Relaxed structures: P-3m1 La2O2Se(01-11) on I-42d CuInS2(101)

3 cells of La2O2Se(01-11) on 3 of CuInS2(101), with [1-101] along [1-3-1]; the film is strained by +3.4% and +1.4% in the plane and −1.2% along its normal. The learned potential PET-MAD placed the film on the substrate, for up to three pairs of terminations. DFT then relaxed up to 6 Å on each side of the interface, with the rest of the substrate held and the rest of the film rigid, and the same atoms of each slab alone.

The interface (30 Cu, 30 In, 36 La, 36 O, 60 S and 18 Se atoms), relaxed in r2SCAN+rVV10:
210
Lattice="8.2456 6.1944 0 -8.2456 6.1944 0 0 0 56" pbc="T T F"
S 1.465 2.058 6.9
S -1.284 8.253 6.9
S 4.213 8.253 6.9
Cu -0.006 0.662 7.536
Cu -2.754 6.857 7.536
Cu 2.743 6.857 7.536
Cu 0.31 3.42 8.188
Cu -2.439 9.614 8.188
Cu 3.059 9.614 8.188
S -4.255 5.568 8.367
S 1.242 5.568 8.367
S 6.739 5.568 8.367
In -5.601 7.635 8.948
In -0.104 7.635 8.948
In 5.393 7.635 8.948
S -1.273 3.237 9.731
S 4.224 3.237 9.731
S 1.476 9.432 9.731
In -2.747 5.154 10.316
In 2.75 5.154 10.316
In 0.001 11.348 10.316
S -6.851 7.053 11.055
S -1.354 7.053 11.055
S 4.143 7.053 11.055
Cu 0.013 2.629 11.538
Cu -2.736 8.823 11.538
Cu 2.762 8.823 11.538
S -4.282 4.486 12.149
S 1.215 4.486 12.149
S -1.534 10.68 12.149
Cu -5.497 6.339 12.765
Cu 0 6.339 12.765
Cu 5.497 6.339 12.765
S -1.374 1.927 13.238
S -4.123 8.122 13.238
S 1.374 8.122 13.238
In -2.748 3.852 13.997
In 2.748 3.852 13.997
In 0 10.046 13.997
S -6.712 5.705 14.613
S -1.215 5.705 14.613
S 4.282 5.705 14.613
In 0 1.364 15.228
In -2.748 7.559 15.228
In 2.748 7.559 15.228
S -4.123 3.289 15.987
S 1.374 3.289 15.987
S -1.374 9.483 15.987
Cu -5.497 5.071 16.46
Cu 0 5.071 16.46
Cu 5.497 5.071 16.46
S -4.282 6.925 17.076
S 1.215 6.925 17.076
S 6.712 6.925 17.076
Cu -2.748 2.584 17.692
Cu 2.748 2.584 17.692
Cu 0 8.778 17.692
S -1.374 4.367 18.164
S 4.123 4.367 18.164
S 1.374 10.561 18.164
In 0 0.097 18.923
In -2.748 6.291 18.923
In 2.749 6.291 18.923
S 1.534 1.95 19.539
S -1.215 8.144 19.539
S 4.282 8.144 19.539
In 0 3.803 20.155
In -2.748 9.998 20.155
In 2.748 9.998 20.155
S -4.123 5.728 20.913
S 1.374 5.728 20.913
S 6.871 5.728 20.913
Cu -5.497 7.51 21.386
Cu 0 7.51 21.386
Cu 5.497 7.51 21.386
S -1.534 3.17 22.002
S 3.963 3.17 22.002
S 1.215 9.364 22.002
Cu -2.748 5.023 22.618
Cu 2.748 5.023 22.618
Cu 0 11.217 22.618
S -6.871 6.806 23.091
S -1.374 6.806 23.091
S 4.123 6.806 23.091
In 0 2.536 23.849
In -2.748 8.73 23.849
In 2.748 8.73 23.849
S -3.963 4.389 24.465
S 1.534 4.389 24.465
S -1.215 10.584 24.465
In -5.497 6.243 25.081
In 0 6.243 25.081
In 5.497 6.243 25.081
S -4.121 8.145 25.828
S 1.345 8.179 25.826
S -1.367 1.983 25.851
Cu 2.754 3.742 26.339
Cu 0.041 10.008 26.311
Cu -2.774 3.763 26.402
S 3.883 5.697 26.846
S -1.414 5.542 27.001
S -7.01 5.646 26.954
Cu -2.812 7.309 27.532
Cu 0.062 1.352 27.593
Cu 2.554 7.426 27.643
S -1.497 9.209 27.82
S 3.864 9.309 27.958
S 1.559 2.996 28.165
In 5.588 5.09 28.54
In 0.338 5.061 28.783
In -5.66 5.025 29.007
In -2.27 2.792 29.056
S 7.072 6.883 29.41
S -3.841 6.646 29.456
S 1.44 7.052 29.615
In -0.464 8.646 29.962
In 3.194 2.494 30.115
S 4.148 4.695 30.401
S 0.833 10.674 30.622
S -1.133 4.259 30.665
O -1.285 8.375 31.835
O 6.777 6.275 32.699
Se -5.149 8.328 32.709
Se -4.775 4.27 32.875
La -2.397 6.275 32.863
La -2.412 10.476 32.878
La -2.415 2.191 33.035
Se 3.306 6.357 33.092
La -7.467 6.223 33.21
La 1.05 8.436 33.153
La 0.737 4.303 33.362
O -1.541 4.319 33.709
O -0.151 6.577 33.855
O -0.084 2.102 33.957
O -0.187 10.298 33.957
O 5.305 4.19 35.205
O -2.949 6.493 35.157
O 5.328 8.337 35.313
La -3.94 4.284 35.887
La 4.23 6.307 35.965
La -4.033 8.407 35.983
Se 1.735 4.261 36.123
Se -6.468 6.312 36.078
Se 1.786 8.414 36.105
La -0.736 6.36 36.218
La -0.703 2.203 36.28
La -0.703 10.425 36.288
O -1.823 4.324 37.011
O 6.451 6.292 37.015
O -1.831 8.388 37.03
O -4.499 4.258 38.328
O 3.746 6.323 38.328
O -4.499 8.388 38.328
La 2.632 4.252 39.079
La -5.614 6.316 39.079
La 2.632 8.381 39.079
Se 0.155 2.199 39.227
Se 0.155 6.328 39.227
Se 0.155 10.458 39.227
La -2.324 4.28 39.377
La 5.921 6.345 39.377
La -2.324 8.41 39.377
O 4.809 4.272 40.132
O -3.436 6.337 40.132
O 4.809 8.402 40.132
O 2.133 4.258 41.454
O -6.113 6.323 41.454
O 2.133 8.388 41.454
La 1.018 2.187 42.205
La 1.018 6.316 42.205
La 1.018 10.446 42.205
Se -1.459 4.263 42.353
Se 6.787 6.328 42.353
Se -1.459 8.393 42.353
La 4.308 4.28 42.503
La -3.938 6.345 42.503
La 4.308 8.41 42.503
O -5.05 4.272 43.257
O 3.196 6.337 43.257
O -5.05 8.402 43.257
O 0.519 2.194 44.58
O 0.519 6.323 44.58
O 0.519 10.453 44.58
La -0.569 4.261 45.269
La 7.677 6.326 45.269
La -0.569 8.391 45.269
Se 5.183 4.264 45.449
Se -3.063 6.329 45.449
Se 5.183 8.393 45.449
La 2.725 2.199 45.655
La -5.52 4.264 45.655
La 2.725 6.329 45.655
O 1.615 4.263 46.37
O -6.631 6.327 46.37
O 1.615 8.392 46.37
O -1.121 4.266 47.561
O 7.125 6.33 47.561
O -1.121 8.395 47.561
La -2.142 2.2 48.305
La -2.142 6.33 48.305
La -2.142 10.459 48.305
Se -4.609 4.263 48.694
La 1.074 4.265 48.678
La -7.172 6.33 48.678
Se 3.637 6.328 48.694
Se -4.609 8.393 48.694
La 1.074 8.395 48.678
O 0.016 2.201 49.155
O 0.016 6.331 49.155
O 0.016 10.461 49.155

The strained slab of P-3m1 La2O2Se(01-11) alone (36 La, 36 O and 18 Se atoms), relaxed in r2SCAN+rVV10:
90
Lattice="8.2456 6.1944 0 -8.2456 6.1944 0 0 0 30.24" pbc="T T F"
O -1.23 4.261 6.743
O 7.016 6.326 6.743
O -1.23 8.391 6.743
La -2.29 2.197 7.212
Se -4.862 4.261 7.187
La -2.29 6.326 7.212
Se 3.384 6.326 7.187
Se -4.862 8.391 7.187
La -2.29 10.456 7.212
La 0.939 4.262 7.586
La -7.307 6.326 7.586
La 0.939 8.391 7.586
O -0.092 2.196 8.33
O -0.092 6.326 8.33
O -0.092 10.456 8.33
O -2.849 2.198 9.527
O 5.397 4.263 9.527
O -2.849 6.327 9.527
La -3.96 4.26 10.24
La 4.285 6.325 10.24
La -3.96 8.39 10.24
Se 1.823 4.261 10.457
Se -6.423 6.326 10.457
Se 1.823 8.39 10.457
La -0.655 2.199 10.628
La -0.655 6.329 10.628
La -0.655 10.458 10.628
O -1.768 4.265 11.336
O 6.477 6.33 11.336
O -1.768 8.395 11.336
O -4.427 4.255 12.655
O 3.819 6.32 12.655
O -4.427 8.384 12.655
La 2.704 4.248 13.406
La -5.541 6.313 13.406
La 2.704 8.378 13.406
Se 0.227 2.195 13.554
Se 0.227 6.325 13.554
Se 0.227 10.454 13.554
La -2.252 4.277 13.705
La 5.994 6.341 13.705
La -2.252 8.406 13.705
O 4.882 4.269 14.459
O -3.364 6.334 14.459
O 4.882 8.399 14.459
O 2.205 4.255 15.781
O -6.04 6.32 15.781
O 2.205 8.384 15.781
La 1.091 2.183 16.532
La 1.091 6.313 16.532
La 1.091 10.443 16.532
Se -1.386 4.26 16.68
Se 6.859 6.325 16.68
Se -1.386 8.389 16.68
La 4.38 4.277 16.831
La -3.865 6.341 16.831
La 4.38 8.406 16.831
O -4.978 4.269 17.585
O 3.268 6.334 17.585
O -4.978 8.399 17.585
O 0.591 2.19 18.907
O 0.592 6.32 18.907
O 0.591 10.449 18.907
La -0.496 4.258 19.597
La 7.749 6.323 19.597
La -0.496 8.388 19.597
Se 5.255 4.26 19.776
Se -2.99 6.325 19.776
Se 5.255 8.39 19.776
La 2.798 2.196 19.983
La -5.448 4.261 19.983
La 2.798 6.325 19.983
O 1.687 4.259 20.698
O -6.558 6.324 20.698
O 1.687 8.389 20.698
O -1.049 4.262 21.888
O 7.197 6.327 21.888
O -1.048 8.392 21.888
La -2.069 2.197 22.633
La -2.069 6.326 22.633
La -2.069 10.456 22.633
Se -4.536 4.26 23.022
La 1.147 4.261 23.006
La -7.099 6.326 23.006
Se 3.709 6.325 23.022
Se -4.536 8.39 23.022
La 1.147 8.391 23.006
O 0.088 2.198 23.483
O 0.088 6.327 23.483
O 0.088 10.457 23.483

The interface (30 Cu, 30 In, 36 La, 36 O, 60 S and 18 Se atoms), relaxed in r2SCAN+rVV10:
210
Lattice="8.2456 6.1944 0 -8.2456 6.1944 0 0 0 56" pbc="T T F"
S -4.144 5.666 6.89
S 1.353 5.666 6.89
S 6.85 5.666 6.89
S -1.138 3.288 8.091
S 4.359 3.288 8.091
S 1.611 9.483 8.091
In -5.107 7.411 8.175
In 0.39 7.411 8.175
In 5.887 7.411 8.175
In -2.731 5.019 8.756
In 2.766 5.019 8.756
In 0.017 11.214 8.756
S -6.98 7.021 9.673
S -1.483 7.021 9.673
S 4.014 7.021 9.673
Cu -0.102 2.672 10.031
Cu -2.851 8.867 10.031
Cu 2.646 8.867 10.031
S -4.26 4.461 10.675
S 1.237 4.461 10.675
S -1.512 10.655 10.675
Cu -5.479 6.309 11.277
Cu 0.018 6.309 11.277
Cu 5.515 6.309 11.277
S -1.388 1.922 11.787
S -4.137 8.117 11.787
S 1.36 8.117 11.787
In -2.748 3.852 12.534
In 2.748 3.852 12.534
In 0 10.046 12.534
S -6.712 5.705 13.15
S -1.215 5.705 13.15
S 4.282 5.705 13.15
In 0 1.364 13.766
In -2.748 7.559 13.766
In 2.748 7.559 13.766
S -4.123 3.289 14.525
S 1.374 3.289 14.525
S -1.374 9.483 14.525
Cu -5.497 5.071 14.998
Cu 0 5.071 14.998
Cu 5.497 5.071 14.998
S -4.282 6.925 15.613
S 1.215 6.925 15.613
S 6.712 6.925 15.613
Cu -2.748 2.584 16.229
Cu 2.748 2.584 16.229
Cu 0 8.778 16.229
S -1.374 4.367 16.702
S 4.123 4.367 16.702
S 1.374 10.561 16.702
In 0 0.097 17.461
In -2.748 6.291 17.461
In 2.749 6.291 17.461
S 1.534 1.95 18.077
S -1.215 8.144 18.077
S 4.282 8.144 18.077
In 0 3.803 18.692
In -2.748 9.998 18.692
In 2.748 9.998 18.692
S -4.123 5.728 19.451
S 1.374 5.728 19.451
S 6.871 5.728 19.451
Cu -5.497 7.51 19.924
Cu 0 7.51 19.924
Cu 5.497 7.51 19.924
S -1.534 3.17 20.54
S 3.963 3.17 20.54
S 1.215 9.364 20.54
Cu -2.748 5.023 21.156
Cu 2.748 5.023 21.156
Cu 0 11.217 21.156
S -6.871 6.806 21.628
S -1.374 6.806 21.628
S 4.123 6.806 21.628
In 0 2.536 22.387
In -2.748 8.73 22.387
In 2.748 8.73 22.387
S -3.963 4.389 23.003
S 1.534 4.389 23.003
S -1.215 10.584 23.003
In -5.497 6.243 23.619
In 0 6.243 23.619
In 5.497 6.243 23.619
S -1.374 1.972 24.377
S -4.123 8.167 24.377
S 1.374 8.167 24.377
Cu -2.748 3.755 24.85
Cu 2.748 3.755 24.85
Cu 0 9.95 24.85
S -7.031 5.609 25.466
S -1.534 5.609 25.466
S 3.963 5.609 25.466
Cu -0.018 1.249 26.082
Cu -2.734 7.471 26.057
Cu 2.761 7.479 26.096
S 1.322 3.069 26.472
S 4.181 9.227 26.594
S -1.377 9.252 26.562
In 5.583 5.043 27.246
In -0.007 4.966 27.328
In -5.543 4.896 27.351
S -3.988 6.781 27.849
S 1.385 6.946 27.878
S 7.141 6.815 28.012
In 2.757 2.506 28.412
In -2.662 2.492 28.591
In -0.228 8.684 28.706
S 3.94 4.64 29.04
Cu 3.019 6.699 29.324
S -1.31 4.454 29.431
S 1.432 10.431 29.416
Cu -7.752 6.264 29.53
Cu -2.53 6.338 29.483
S 1.524 1.842 30.349
S -1.746 8.143 30.54
S 4.32 8.017 30.587
Cu -3.224 9.75 30.574
Cu 2.117 8.654 30.713
Cu 0.263 3.663 30.792
O 4.503 3.985 32.396
O -3.748 6.076 32.383
Se 1.072 8.135 32.761
La -4.803 8.064 32.882
La -4.723 4.052 33.014
Se 0.915 4.121 32.981
Se -7.35 6.016 33.001
La 3.52 6.078 32.989
La -1.523 6.129 33.127
La -1.456 10.132 33.245
La -1.595 1.917 33.4
O 4.373 8.129 33.694
O -2.442 4.156 33.96
O 5.79 5.9 33.982
O -2.523 8.124 33.992
O -5.287 8.129 35.226
O -5.274 4.087 35.303
O 2.963 5.979 35.279
La 1.977 8.132 35.932
La 1.877 3.985 35.991
La -6.386 6.08 35.979
Se -0.549 6.101 36.089
Se -0.563 10.156 36.13
Se -0.614 1.944 36.157
La -3.046 4.026 36.294
La 5.184 6.054 36.302
La -3.049 8.121 36.309
O 4.082 3.991 37.045
O -4.15 6.084 37.046
O 4.079 8.13 37.048
O 1.405 3.995 38.352
O -6.84 6.06 38.352
O 1.406 8.125 38.352
La 0.291 1.924 39.103
La 0.291 6.053 39.103
La 0.291 10.183 39.103
Se -2.186 4 39.251
Se 6.06 6.065 39.251
Se -2.186 8.13 39.251
La 3.58 4.017 39.401
La -4.665 6.082 39.401
La 3.58 8.146 39.401
O 2.468 1.944 40.156
O 2.468 6.074 40.156
O 2.468 10.204 40.156
O -0.208 1.931 41.478
O -0.208 6.06 41.478
O -0.208 10.19 41.478
La -1.323 3.989 42.229
La 6.923 6.053 42.229
La -1.323 8.118 42.229
Se 4.446 4 42.377
Se -3.8 6.065 42.377
Se 4.446 8.13 42.377
La 1.967 1.952 42.527
La 1.967 6.082 42.527
La 1.967 10.211 42.527
O 0.855 4.009 43.282
O -7.391 6.074 43.282
O 0.855 8.139 43.282
O -1.822 3.995 44.604
O 6.424 6.06 44.604
O -1.822 8.125 44.604
La -2.91 6.063 45.293
La 5.336 8.128 45.293
La -2.91 10.193 45.293
Se 2.842 6.065 45.473
Se -5.404 8.13 45.473
Se 2.842 10.195 45.473
La 0.384 4.001 45.679
La -7.861 6.066 45.679
La 0.384 8.13 45.679
O -0.726 1.935 46.394
O -0.726 6.064 46.394
O -0.726 10.194 46.394
O 4.784 4.002 47.585
O -3.462 6.067 47.585
O 4.784 8.132 47.585
La -4.483 4.002 48.329
La 3.763 6.066 48.329
La -4.483 8.131 48.329
La -1.267 1.937 48.702
Se 1.296 4 48.718
Se -6.95 6.065 48.718
La -1.267 6.067 48.702
Se 1.296 8.13 48.718
La -1.267 10.196 48.702
O -2.325 4.003 49.179
O 5.92 6.068 49.179
O -2.325 8.133 49.179
